Relaxed structures from a DFT study of H on N's site in ScAl7N8 (Cm)

They can include metastable forms and reference structures, such as a clean host or a free molecule. Learned potentials proposed many of the starting structures, and made any amorphous part.

A periodic cell (Al56HN63Sc8, charge +2), relaxed in r2SCAN:
128
Lattice="-10.0372 -6.3218 -0.0035 10.0372 -6.3218 0.0035 0.0141 -6.3218 10.9645" pbc="T T T"
Sc -0.084 -12.552 0.046
N -2.986 -9.5 0.007
N 1.987 -9.489 0.013
N -8.057 -6.298 0.003
Al -4.968 -6.308 0.024
N -3.017 -6.331 0.019
Sc 0.015 -6.301 0.007
N 2.106 -6.316 0.005
N 7.019 -6.347 0.012
Al 0.063 -3.152 0.014
N 2.037 -3.16 0.015
Al -3.04 -11.074 0.946
Al 2.574 -11.081 0.941
Al -7.51 -7.861 0.946
Al -2.474 -7.924 0.95
Al 2.602 -4.752 0.946
Al -2.445 -4.731 0.946
N -0.582 -8.02 0.981
Al 2.572 -7.886 0.958
Al 7.587 -7.943 0.952
N -5.626 -7.767 0.994
N 4.444 -7.83 0.987
N -5.6 -4.83 0.983
N 4.575 -4.83 0.98
N -0.558 -4.632 0.985
N -0.551 -1.632 0.956
H -0.426 -10.809 1.067
N 1.943 -11.054 2.744
Al -4.988 -7.874 2.747
Al 0.043 -7.919 2.747
Al -4.973 -4.761 2.746
N -3.066 -4.76 2.749
Al 0.059 -4.722 2.743
N 1.979 -4.729 2.746
Al 0.048 -1.611 2.738
Al -5.032 -11.08 2.812
N -3.096 -11.087 2.783
N -8.095 -7.916 2.755
N -3.076 -7.893 2.751
N 1.943 -7.924 2.752
Al 5.061 -7.894 2.751
N 6.972 -7.895 2.751
Al 0.1 -11.046 2.912
N -0.633 -9.497 3.515
N -5.638 -6.315 3.544
N 4.388 -6.34 3.549
N -0.612 -3.16 3.531
Al 2.53 -12.661 3.648
N -0.525 -12.644 3.633
Al -2.522 -9.478 3.643
Al 7.538 -9.493 3.643
Al -2.445 -12.662 3.662
Al -7.455 -9.478 3.663
N -5.539 -9.471 3.668
Al 2.599 -9.473 3.666
N 4.505 -9.487 3.659
Al -2.429 -6.322 3.656
N -0.505 -6.326 3.654
Al 2.507 -6.331 3.65
N -2.94 -12.652 5.478
Al 0.046 -12.653 5.526
N 1.988 -12.649 5.49
N -7.97 -9.489 5.479
Al -4.973 -9.483 5.518
N -3.013 -9.486 5.495
Sc -0.017 -9.465 5.495
N 2.054 -9.486 5.474
Al 5.066 -9.489 5.51
N 7.02 -9.489 5.497
Sc -5.009 -6.326 5.477
N -2.937 -6.327 5.476
Al 0.045 -6.322 5.515
N 1.993 -6.324 5.498
Sc 5.02 -6.33 5.487
Sc -0.003 -3.173 5.478
Al -2.463 -14.219 6.428
Al 2.561 -14.246 6.423
Al -7.473 -11.053 6.422
Al -2.458 -11.085 6.428
Al 2.558 -11.051 6.419
Al 7.579 -11.084 6.426
Al -2.457 -7.887 6.428
Al 2.557 -7.919 6.426
N -0.578 -14.14 6.469
N -0.57 -11.157 6.464
N -5.588 -10.975 6.47
N 4.441 -10.976 6.461
N -5.594 -7.999 6.467
N 4.441 -8.002 6.464
N -0.574 -7.799 6.49
N -0.575 -4.842 6.483
N -3.069 -14.248 8.245
Al 0.043 -14.201 8.219
N 1.945 -14.221 8.241
N -8.086 -11.081 8.235
Al -4.974 -11.056 8.229
N -3.063 -11.06 8.24
Al 0.046 -11.087 8.227
N 1.949 -11.086 8.231
Al 5.058 -11.052 8.215
N 6.969 -11.062 8.243
Al -4.971 -7.933 8.217
N -3.062 -7.926 8.24
Al 0.049 -7.887 8.247
N 1.948 -7.885 8.239
Al 5.054 -7.916 8.218
Al 0.054 -4.777 8.227
N -0.602 -12.652 9.041
N -5.624 -9.489 9.029
N 4.394 -9.487 8.994
Al -2.449 -15.821 9.136
Al 2.542 -15.814 9.1
Al -2.491 -12.651 9.124
N 4.507 -12.654 9.126
Al 7.538 -12.656 9.107
Al -7.461 -12.645 9.141
Al 2.59 -12.649 9.124
Al -2.413 -9.494 9.134
N -0.495 -9.489 9.145
Al 2.513 -9.486 9.098
N -0.602 -6.325 9.082
N -0.522 -15.829 9.159
N -5.538 -12.65 9.154
Al 0.13 -15.661 10.9
Al 5.018 -12.698 10.949
Sc 4.943 -9.405 10.921
Sc -4.98 -9.496 10.954
N -2.913 -9.49 10.961

A periodic cell (Al56HN63Sc8), relaxed in r2SCAN:
128
Lattice="-10.0372 -6.3218 -0.0035 10.0372 -6.3218 0.0035 0.0141 -6.3218 10.9645" pbc="T T T"
N -2.911 -9.558 0.047
Sc -5.022 -9.472 -0.001
Al 0.138 -9.525 0.043
Sc 4.977 -9.481 0.001
N -8.032 -6.313 -0.003
Al -4.992 -6.319 0.031
N -3.03 -6.35 0.022
Sc -0.005 -6.329 0
Al 5.009 -6.328 0.01
N -2.97 -3.169 0.004
N 1.985 -3.155 0.015
Al 0.03 -3.144 0.023
Sc -0.091 -12.489 0.084
Al 2.51 -11.061 0.929
Al -7.518 -7.87 0.935
Al 2.573 -7.862 0.949
Al 7.575 -7.92 0.948
Al -2.473 -4.734 0.945
Al 2.546 -4.742 0.943
Al -2.658 -11.153 1.014
N -0.565 -8.027 0.972
Al -2.445 -7.945 0.955
N -5.622 -7.807 0.982
N 4.445 -7.793 1.004
N -5.622 -4.841 0.986
N 4.441 -4.824 0.99
N -0.586 -4.647 0.982
N -0.574 -1.655 0.971
H -1.253 -11.937 1.535
Al 0.034 -11.05 2.695
Al -5.003 -7.88 2.742
Al 0.029 -7.935 2.732
Al -4.997 -4.759 2.74
Al 0.026 -4.726 2.743
Al 0.02 -1.6 2.74
N -3.161 -11.078 2.818
N 1.94 -11.047 2.763
N -8.109 -7.912 2.754
N -3.089 -7.893 2.754
N 1.933 -7.919 2.755
Al 5.055 -7.876 2.755
N 6.965 -7.884 2.766
N -3.085 -4.76 2.757
Al 4.986 -4.754 2.78
N 1.938 -4.725 2.758
N -0.661 -9.517 3.485
N -5.65 -6.32 3.543
N -0.628 -3.166 3.547
Al 2.503 -12.644 3.643
Al -2.545 -9.487 3.643
Al 7.525 -9.487 3.645
Al 2.49 -6.325 3.648
N 4.369 -6.33 3.56
Al -2.429 -12.644 3.667
N -0.504 -12.639 3.676
Al -7.475 -9.471 3.66
N -5.563 -9.467 3.67
Al 2.584 -9.479 3.659
N 4.5 -9.478 3.665
Al -2.441 -6.326 3.655
N -0.521 -6.336 3.659
Sc -0.022 -9.485 5.448
N -2.945 -12.653 5.493
Al 0.048 -12.64 5.517
N 1.996 -12.64 5.502
Sc 5.013 -12.638 5.479
N -7.979 -9.48 5.484
Al -4.989 -9.482 5.513
N -3.029 -9.484 5.501
N 2.052 -9.479 5.478
Al 5.057 -9.479 5.514
N 7.012 -9.485 5.507
Sc 10.025 -9.488 5.492
N -2.948 -6.324 5.48
Al 0.031 -6.329 5.519
N 1.98 -6.321 5.502
Sc 5.017 -6.326 5.486
Al -2.459 -14.216 6.442
Al 2.558 -14.235 6.425
Al -2.46 -11.082 6.431
Al 7.575 -11.082 6.436
Al -7.485 -11.048 6.424
Al 2.554 -11.042 6.426
Al -2.461 -7.89 6.427
Al 2.546 -7.915 6.432
N -0.576 -14.127 6.476
N -0.573 -11.146 6.466
N -5.599 -10.973 6.467
N 4.438 -10.962 6.473
N -5.596 -7.991 6.464
N 4.435 -7.997 6.48
N -0.576 -7.819 6.479
N -0.58 -4.845 6.487
Al -4.986 -14.242 8.237
Al 0.045 -14.206 8.234
N 1.95 -14.202 8.231
Al -9.992 -11.084 8.246
N -8.085 -11.071 8.237
Al -4.978 -11.053 8.228
N -3.069 -11.062 8.24
Al 0.034 -11.075 8.231
N 1.941 -11.069 8.234
N 6.962 -11.054 8.246
Al 5.051 -11.043 8.232
Al -4.975 -7.919 8.22
N -3.068 -7.919 8.232
N 1.94 -7.886 8.242
N -3.072 -14.258 8.262
Al 0.031 -7.879 8.255
N -0.614 -12.643 9.028
N -5.615 -9.482 9.007
N 4.398 -9.483 9.039
N -0.497 -15.803 9.147
Al 2.545 -15.79 9.103
Al -2.499 -12.654 9.129
Al 7.527 -12.653 9.121
Al 2.581 -12.636 9.13
N 4.492 -12.644 9.131
Al -2.438 -9.488 9.146
N -0.521 -9.485 9.145
Al 2.51 -9.479 9.126
N -0.618 -6.316 9.082
Al -2.407 -15.829 9.159
Al -7.472 -12.641 9.152
N -5.544 -12.645 9.15
N 6.96 -12.675 10.95
N 2.105 -15.75 10.954
N 2.085 -12.628 10.96

A periodic cell (Al56HN63Sc8, charge -2), relaxed in r2SCAN:
128
Lattice="-10.0372 -6.3218 -0.0035 10.0372 -6.3218 0.0035 0.0141 -6.3218 10.9645" pbc="T T T"
Al 0.153 -9.626 0.006
N -2.992 -9.5 0.038
Sc 4.923 -9.471 0.007
Sc -0.036 -6.365 0.01
Al -5.024 -6.314 0.043
N -3.041 -6.333 0.027
Al 5.031 -6.317 0.036
N -3.002 -3.166 0.008
N 1.966 -3.155 0.02
Sc 5.001 -3.167 0.019
Al 0.011 -3.133 0.036
Sc -0.101 -12.43 0.118
Al 2.401 -11.049 0.928
Al -2.469 -7.957 0.946
Al -7.52 -7.867 0.936
Al 7.566 -7.905 0.95
Al 2.57 -7.849 0.947
Al -2.49 -4.723 0.944
Al 2.521 -4.74 0.946
Al -2.414 -11.142 0.979
N -0.578 -8.095 0.955
N -5.623 -7.812 0.996
N 4.436 -7.777 1.026
N -5.654 -4.833 0.995
N 4.394 -4.835 1.002
N -0.598 -4.658 0.981
N -0.594 -1.663 0.99
Al -0.012 -11.09 2.598
Al 0.021 -7.971 2.719
Al -5.001 -7.883 2.747
Al -5.019 -4.757 2.739
Al 0.012 -4.729 2.744
Al 0.009 -1.586 2.745
N -3.156 -11.077 2.801
N 1.962 -11.045 2.81
N -8.111 -7.912 2.761
N -3.09 -7.891 2.761
N 1.928 -7.919 2.756
Al 5.054 -7.871 2.766
N 6.955 -7.885 2.776
N -3.096 -4.757 2.762
Al 5.009 -4.759 2.76
N 1.92 -4.725 2.765
N -0.652 -9.522 3.511
Al -2.41 -12.628 3.643
Al 2.501 -12.633 3.647
Al -2.529 -9.5 3.633
Al 7.52 -9.481 3.647
N -5.642 -6.326 3.557
N -0.527 -6.347 3.646
Al 2.484 -6.327 3.647
N 4.359 -6.323 3.563
N -0.634 -3.174 3.553
N -0.502 -12.672 3.721
Al -7.477 -9.471 3.656
N -5.567 -9.472 3.668
Al 2.583 -9.488 3.662
N 4.505 -9.472 3.68
Al -2.446 -6.327 3.653
Sc -0.004 -9.495 5.443
Sc -0.013 -15.792 5.492
Sc -5.011 -12.64 5.476
N -2.945 -12.641 5.488
Al 0.05 -12.635 5.52
N 2.007 -12.632 5.513
Sc 5.023 -12.629 5.486
N -7.973 -9.474 5.485
Al -4.981 -9.479 5.506
N -3.028 -9.479 5.503
N 2.072 -9.471 5.49
Al 5.062 -9.473 5.523
N 7.016 -9.479 5.515
N -2.94 -6.317 5.486
Al 0.026 -6.329 5.51
N 1.978 -6.32 5.503
Al -2.455 -14.201 6.443
Al 2.567 -14.224 6.421
Al -2.456 -11.077 6.43
Al 7.587 -11.075 6.45
Al -7.487 -11.046 6.426
Al 2.559 -11.035 6.436
Al -2.45 -7.887 6.433
Al 2.551 -7.911 6.439
N -0.576 -14.111 6.475
N -0.572 -11.144 6.479
N -5.6 -10.968 6.461
N 4.446 -10.956 6.486
N -5.586 -7.986 6.462
N 4.441 -7.986 6.482
N -0.568 -7.825 6.468
N -0.569 -4.839 6.473
Al -4.982 -14.238 8.245
Al 0.052 -14.177 8.22
N 1.962 -14.18 8.217
N -8.079 -11.062 8.232
N -3.07 -11.052 8.24
Al 0.03 -11.059 8.243
N 1.94 -11.06 8.243
Al -4.978 -11.048 8.223
Al 5.065 -11.033 8.248
Al -4.964 -7.901 8.225
N -3.063 -7.904 8.236
N 1.945 -7.883 8.241
N -3.074 -14.242 8.255
Al -9.998 -11.071 8.258
N 6.972 -11.041 8.257
Al 0.033 -7.871 8.255
N -0.62 -12.625 9.033
N -5.602 -9.473 8.986
N 4.391 -9.476 9.04
N -0.604 -6.324 9.04
Al 2.555 -15.772 9.087
N -0.484 -15.743 9.079
N -5.539 -12.636 9.145
Al -2.507 -12.646 9.134
Al 2.578 -12.628 9.143
N 4.487 -12.632 9.143
Al 2.508 -9.469 9.136
Al -2.392 -15.811 9.188
Al -7.476 -12.635 9.163
Al 7.56 -12.633 9.155
Al -2.452 -9.475 9.156
N -0.533 -9.476 9.152
H -1.109 -17.246 10.769
N 2.162 -15.703 10.92
N -7.97 -12.657 10.956
N 6.938 -12.695 10.963
N 2.053 -12.62 10.964

A periodic cell (Al56HN63Sc8, charge -1, atomic moments summing to 0.5 μB), relaxed in r2SCAN:
128
Lattice="-10.0372 -6.3218 -0.0035 10.0372 -6.3218 0.0035 0.0141 -6.3218 10.9645" pbc="T T T"
Al 0.058 -9.566 0.043
N -2.976 -9.497 0.013
Sc 4.972 -9.481 0.009
N -8.002 -6.318 0
Al -5.008 -6.316 0.038
N -3.042 -6.328 0.022
Sc -0.018 -6.336 0.003
N 2.056 -6.312 0.003
Al 5.017 -6.324 0.022
N -2.978 -3.165 0.004
N 1.98 -3.157 0.019
Sc 4.988 -3.156 0.009
Al 0.025 -3.139 0.029
Sc -0.097 -12.469 0.122
Al -2.527 -11.111 0.931
Al -7.518 -7.867 0.941
Al -2.472 -7.933 0.944
Al 7.577 -7.909 0.942
Al -2.475 -4.725 0.945
Al 2.533 -4.746 0.948
Al 2.474 -11.07 0.957
N -0.59 -8.029 0.972
Al 2.555 -7.874 0.952
N -5.622 -7.805 0.995
N 4.431 -7.797 1.008
N -5.632 -4.835 0.997
N 4.414 -4.833 0.992
N -0.588 -4.649 0.985
N -0.58 -1.668 0.986
H -1.191 -11.959 1.594
Al 0.085 -11.107 2.671
Al 0.026 -7.952 2.727
Al -10.012 -7.911 2.746
Al -4.995 -7.885 2.749
Al -5.003 -4.758 2.748
Al 0.019 -4.73 2.748
N -3.129 -11.069 2.764
N 2.003 -11.045 2.821
N -8.098 -7.914 2.764
N -3.084 -7.891 2.755
N 1.932 -7.919 2.763
Al 5.058 -7.87 2.757
N 6.965 -7.876 2.76
N -3.086 -4.753 2.758
Al 5.02 -4.757 2.755
N 1.927 -4.728 2.762
N -0.638 -9.546 3.474
N -0.627 -3.168 3.55
Al -2.412 -12.628 3.648
Al -2.522 -9.498 3.621
Al 7.527 -9.476 3.641
N -5.63 -6.328 3.56
Al 2.493 -6.323 3.649
N 4.373 -6.32 3.555
N -0.493 -12.663 3.728
Al 2.522 -12.65 3.664
Al -7.468 -9.479 3.659
N -5.554 -9.478 3.667
Al 2.6 -9.473 3.677
N 4.516 -9.469 3.677
Al -2.445 -6.324 3.654
N -0.526 -6.346 3.657
Sc -0.014 -9.492 5.442
N -2.946 -12.64 5.482
Al 0.055 -12.642 5.538
N 2.009 -12.641 5.522
Sc 5.022 -12.638 5.494
N -7.971 -9.48 5.486
Al -4.976 -9.482 5.507
N -3.016 -9.483 5.492
N 2.061 -9.473 5.492
Al 5.066 -9.473 5.522
N 7.019 -9.478 5.506
Sc 10.028 -9.477 5.492
N -2.942 -6.321 5.483
Al 0.031 -6.329 5.514
N 1.983 -6.32 5.506
Sc 5.02 -6.32 5.482
Al -2.458 -14.202 6.436
Al 2.564 -14.238 6.435
Al -2.457 -11.079 6.43
Al 7.58 -11.076 6.437
Al -7.485 -11.047 6.432
Al 2.556 -11.037 6.436
Al -2.453 -7.889 6.428
Al 2.548 -7.912 6.441
N -0.578 -14.124 6.484
N -0.572 -11.143 6.478
N -5.597 -10.968 6.467
N 4.442 -10.958 6.478
N -5.589 -7.997 6.468
N 4.438 -7.989 6.48
N -0.569 -7.822 6.477
N -0.575 -4.84 6.475
Al -4.988 -14.237 8.239
N -3.078 -14.239 8.248
Al 0.041 -14.194 8.236
N 1.95 -14.2 8.238
Al -10.004 -11.078 8.247
N -8.091 -11.068 8.239
N -3.075 -11.052 8.24
Al 0.034 -11.065 8.239
N 1.942 -11.07 8.245
Al -4.985 -11.047 8.23
Al 5.056 -11.037 8.238
N 6.964 -11.046 8.245
Al -4.974 -7.916 8.228
N -3.068 -7.916 8.233
N 1.942 -7.882 8.246
Al 0.032 -7.868 8.262
N -0.622 -12.631 9.032
N -5.624 -9.478 9.015
N 4.391 -9.479 9.035
N -0.509 -15.78 9.116
Al 2.53 -15.792 9.117
Al -2.506 -12.645 9.13
Al 2.579 -12.638 9.142
N 4.489 -12.639 9.135
Al 7.545 -12.642 9.13
Al -2.44 -9.481 9.149
N -0.525 -9.479 9.15
Al 2.506 -9.475 9.13
N -0.614 -6.311 9.06
Al -2.417 -15.809 9.155
Al -7.477 -12.637 9.161
N -5.544 -12.639 9.151
N 6.948 -12.681 10.947
N 2.07 -15.761 10.961

A periodic cell (Al28HN31Sc4), relaxed in r2SCAN:
64
Lattice="-5.0116 6.3218 5.4805 5.0116 6.3218 -5.4805 -5.0257 6.3218 -5.484" pbc="T T T"
Al -0.004 11.037 -8.202
N -0.656 9.464 -7.406
Al -2.541 9.471 -7.332
Al -2.46 12.629 -7.284
Al -2.536 15.794 -7.304
N -0.551 12.583 -7.223
N -3.02 6.329 -5.468
Al 0.028 6.335 -5.468
N -3.105 9.446 -5.467
Sc 0.005 9.476 -5.477
N 2.088 9.466 -5.456
N -2.995 12.621 -5.461
N 2.008 6.331 -5.446
Sc -5.104 6.443 -5.383
Al -4.999 15.812 -5.449
N -3.045 15.795 -5.45
N -0.609 7.813 -4.495
Al -2.496 7.876 -4.518
Al 2.588 7.906 -4.489
N -5.618 10.897 -4.502
Al -2.501 11.055 -4.518
N -0.614 11.119 -4.462
Al -2.491 14.192 -4.525
N -5.618 14.313 -4.49
N -5.607 17.305 -4.497
Al 0.023 4.806 -2.788
N -3.108 4.724 -2.715
N 1.932 4.759 -2.724
Al -5.048 7.839 -2.723
N -3.103 7.902 -2.705
Al 0.006 7.889 -2.725
N 1.915 7.883 -2.695
Al -5.002 11.011 -2.729
N -3.097 11.04 -2.705
Al 0.015 11.066 -2.697
Al -5.004 14.228 -2.728
N -3.09 14.227 -2.706
N -0.535 3.231 -1.949
N -0.645 6.33 -1.935
N -5.666 9.447 -1.943
N -0.614 12.625 -1.911
Al -2.443 3.161 -1.837
Al -2.534 6.31 -1.828
Al -2.464 9.47 -1.806
N -0.544 9.468 -1.806
Al -7.497 12.637 -1.808
N -5.565 12.626 -1.83
Al -2.493 12.639 -1.831
H -0.887 1.765 -0.237
Al -0.005 3.197 -0.118
N -3.03 6.303 0.04
Sc -0.04 6.304 0.008
Sc -5.053 9.469 0.005
N -2.973 9.48 0.018
Al -4.995 6.291 0.07
Al -7.516 11.085 0.947
N -5.624 11.182 0.947
Al -2.476 4.712 0.971
N -5.621 7.785 0.993
Al -2.479 7.913 0.957
Al -2.46 11.044 0.953
N -3.085 4.74 2.773
Al -5.004 7.875 2.753
N -3.093 7.879 2.762

A periodic cell (Al28HN31Sc4), relaxed in r2SCAN:
64
Lattice="-5.0116 6.3218 5.4805 5.0116 6.3218 -5.4805 -5.0257 6.3218 -5.484" pbc="T T T"
Al 0.067 11.045 -8.208
N -0.609 9.479 -7.444
Al -2.488 9.476 -7.335
Al -2.399 12.636 -7.306
N -0.48 12.637 -7.293
N -2.956 6.313 -5.461
N -2.938 9.492 -5.458
Sc -0.104 9.499 -5.476
N 1.967 9.524 -5.477
N -2.927 12.643 -5.476
N -2.998 15.785 -5.461
Al -0.002 6.279 -5.446
Sc -5.063 6.469 -5.363
Al -4.907 9.414 -5.396
Sc -5.003 12.598 -5.446
Al -4.945 15.815 -5.442
Al 2.323 7.905 -4.626
N -0.557 7.782 -4.477
Al -2.481 7.87 -4.492
N -5.596 10.881 -4.476
Al -2.428 11.096 -4.507
Al -2.438 14.203 -4.517
N -5.557 14.309 -4.487
N -5.566 17.332 -4.501
N -0.557 11.184 -4.446
Al -4.838 7.916 -2.753
N 1.992 7.874 -2.757
N -3.04 4.719 -2.704
Al 0.066 4.737 -2.712
N 1.973 4.749 -2.716
Al 0.048 7.869 -2.711
Al -4.964 11.017 -2.716
N -3.05 11.038 -2.705
Al 0.075 11.082 -2.686
Al -4.957 14.226 -2.719
N -3.043 14.219 -2.695
N -2.94 7.909 -2.637
N -0.56 6.299 -1.902
N -5.601 9.438 -1.945
N -0.578 12.63 -1.874
N -0.479 3.145 -1.778
Al -2.414 3.151 -1.792
Al -2.444 6.297 -1.801
Al -7.485 9.464 -1.845
Al -2.371 9.486 -1.783
N -0.463 9.475 -1.802
Al -7.456 12.632 -1.804
N -5.535 12.621 -1.82
Al -2.466 12.626 -1.813
H -1.231 1.612 -0.021
Al -4.935 6.322 0.047
N -2.98 6.31 0.046
Sc -4.99 9.466 0.006
N -2.908 9.47 0.03
N -3.075 12.581 0.022
Al -2.462 4.705 0.968
N -5.566 7.803 1.011
Al -2.418 7.905 0.965
Al -2.437 11.034 0.959
Al -7.475 11.063 0.955
N -5.595 11.123 1.014
N -3.036 4.74 2.779
Al -4.956 7.865 2.776
N -3.046 7.878 2.771

A periodic cell (Al28HN31Sc4), relaxed in r2SCAN:
64
Lattice="-5.0116 6.3218 5.4805 5.0116 6.3218 -5.4805 -5.0257 6.3218 -5.484" pbc="T T T"
Al 0.007 11.035 -8.215
Al -2.47 9.498 -7.373
N -0.606 9.463 -7.431
Al -2.481 12.625 -7.28
Al -2.575 15.796 -7.31
N -0.562 12.583 -7.231
Al -4.799 9.627 -5.598
Al -0.027 6.319 -5.464
Sc -0.046 9.482 -5.463
N -2.887 9.59 -5.524
N -2.994 12.656 -5.458
Al -5.021 15.822 -5.456
N -3.066 15.808 -5.456
N 2.073 9.405 -5.432
H -4.662 8.207 -4.898
Al -2.545 7.911 -4.578
N -0.647 7.804 -4.493
N -5.592 10.913 -4.527
Al -2.43 11.127 -4.52
Al -2.494 14.219 -4.528
N -5.632 14.326 -4.493
N -5.62 17.316 -4.502
Al 2.495 7.819 -4.42
N -0.562 11.173 -4.44
Al -0.003 4.774 -2.767
Al -5.147 7.838 -2.758
N -3.186 7.898 -2.76
Al -5.01 11.02 -2.752
N -3.102 4.707 -2.711
N 1.912 4.757 -2.739
Al -0.046 7.884 -2.723
N -3.103 11.048 -2.729
Al 0.011 11.09 -2.679
Al -4.996 14.223 -2.738
N -3.09 14.225 -2.716
N 1.838 7.874 -2.643
N -5.703 9.449 -1.988
Al -2.564 6.313 -1.853
N -0.68 6.313 -1.939
N -0.648 12.661 -1.873
Al -2.459 3.139 -1.795
N -0.53 3.17 -1.837
Al -2.502 9.468 -1.839
N -0.584 9.479 -1.815
Al -7.5 12.635 -1.817
N -5.577 12.621 -1.842
Al -2.542 12.636 -1.827
N -3.024 6.298 0.028
Sc -0.045 6.338 -0.003
Sc -5.067 9.472 -0.031
N -2.99 9.47 -0.005
N -8.032 12.642 -0.006
N -3.094 12.614 0.009
Sc -0.116 0.149 0.1
Al -4.974 6.315 0.062
Al -2.487 7.911 0.946
Al -2.484 11.046 0.932
Al -7.534 11.087 0.942
Al -2.468 4.678 0.953
N -5.615 7.81 1.001
N -5.645 11.145 0.967
N -3.093 4.746 2.764
Al -4.992 7.881 2.759
N -3.087 7.893 2.761

A periodic cell (Al28HN31Sc4, charge -2), relaxed in r2SCAN:
64
Lattice="-5.0116 6.3218 5.4805 5.0116 6.3218 -5.4805 -5.0257 6.3218 -5.484" pbc="T T T"
Al 0.013 11.065 -8.233
N -0.616 9.466 -7.461
Al -2.494 9.505 -7.355
Al -2.44 12.656 -7.316
Al -2.529 15.78 -7.336
N -0.53 12.564 -7.178
Al -0.014 6.339 -5.481
Sc -0.088 9.487 -5.479
N 1.987 9.496 -5.491
N -2.941 9.558 -5.523
N -2.972 12.655 -5.474
Al -4.986 15.829 -5.456
N -3.026 15.801 -5.466
Sc -5.117 6.566 -5.341
N -0.658 7.804 -4.493
Al -2.591 7.9 -4.53
Al 2.641 7.894 -4.546
H -4.454 8.046 -4.47
N -5.608 10.865 -4.531
Al -2.457 11.093 -4.536
Al -2.465 14.21 -4.537
N -5.597 14.306 -4.521
N -5.602 17.308 -4.511
N -0.579 11.163 -4.426
Al 0.033 4.791 -2.795
Al -5.015 7.768 -2.789
Al -4.997 10.988 -2.766
Al -4.988 14.226 -2.756
N -3.088 4.74 -2.732
N 1.942 4.778 -2.748
Al -0.01 7.893 -2.743
N 1.88 7.895 -2.708
N -3.09 11.044 -2.725
Al 0.031 11.095 -2.674
N -3.083 14.234 -2.731
N -3.034 7.909 -2.626
N -5.651 9.404 -1.995
N -0.548 3.236 -1.946
N -0.619 6.313 -1.937
N -5.564 12.619 -1.873
N -0.627 12.649 -1.905
Al -2.453 3.167 -1.824
Al -2.5 6.312 -1.822
Al -2.441 9.482 -1.802
N -0.53 9.489 -1.806
Al -7.487 12.641 -1.819
Al -2.503 12.648 -1.828
Al 0.012 3.031 -0.089
N -3.002 6.309 0.05
Sc -0.016 6.271 0
Sc -5.035 9.471 -0.033
N -2.959 9.489 0.02
N -7.975 12.634 -0.022
N -3.096 12.622 -0.013
Al -4.96 6.301 0.089
Al -2.474 4.685 0.946
Al -7.506 11.1 0.925
Al -2.45 11.082 0.929
N -5.617 11.161 0.938
N -5.591 7.811 0.997
Al -2.457 7.923 0.951
N -3.07 4.743 2.761
Al -5.002 7.895 2.79
N -3.079 7.898 2.755

A periodic cell (Al28HN31Sc4, charge -1, atomic moments summing to 0.5 μB), relaxed in r2SCAN:
64
Lattice="-5.0116 6.3218 5.4805 5.0116 6.3218 -5.4805 -5.0257 6.3218 -5.484" pbc="T T T"
Al 0.014 11.047 -8.228
Al -2.488 9.497 -7.364
N -0.615 9.464 -7.448
Al -2.459 12.639 -7.305
Al -2.547 15.782 -7.332
N -0.542 12.583 -7.225
Al -4.912 9.462 -5.555
Al -0.026 6.32 -5.471
Sc -0.071 9.475 -5.472
N 2.017 9.456 -5.472
N -2.934 9.564 -5.525
N -2.978 12.652 -5.472
Al -4.999 15.828 -5.457
N -3.042 15.799 -5.467
Sc -5.128 6.538 -5.354
H -4.485 8.116 -4.58
N -0.652 7.796 -4.491
Al -2.565 7.896 -4.547
Al 2.564 7.858 -4.503
N -5.602 10.876 -4.526
Al -2.447 11.102 -4.533
Al -2.477 14.211 -4.535
N -5.61 14.312 -4.51
N -5.608 17.321 -4.51
N -0.573 11.166 -4.442
Al 0.02 4.767 -2.773
Al -5.045 7.811 -2.788
Al -4.999 11.001 -2.758
N -3.09 4.72 -2.724
N 1.93 4.762 -2.746
N -3.081 7.902 -2.673
Al -0.023 7.882 -2.733
N 1.866 7.879 -2.689
N -3.092 11.041 -2.73
Al 0.023 11.093 -2.681
Al -4.992 14.222 -2.747
N -3.086 14.224 -2.726
N -5.668 9.418 -2
N -0.535 3.185 -1.877
N -0.639 6.303 -1.935
N -5.569 12.614 -1.861
N -0.632 12.656 -1.893
Al -2.456 3.148 -1.812
Al -2.521 6.307 -1.834
Al -2.457 9.474 -1.817
N -0.546 9.484 -1.811
Al -7.492 12.633 -1.82
Al -2.517 12.637 -1.827
N -3.011 6.299 0.037
Sc -0.025 6.292 0.002
Sc -5.045 9.467 -0.038
N -2.968 9.477 0.009
N -7.992 12.634 -0.016
N -3.107 12.61 -0.007
Al -4.966 6.307 0.064
Al -2.475 4.677 0.946
Al -2.468 7.912 0.946
Al -7.517 11.088 0.928
Al -2.467 11.063 0.928
N -5.6 7.808 0.99
N -5.63 11.141 0.96
N -3.079 4.74 2.758
Al -4.995 7.88 2.763
N -3.081 7.89 2.754
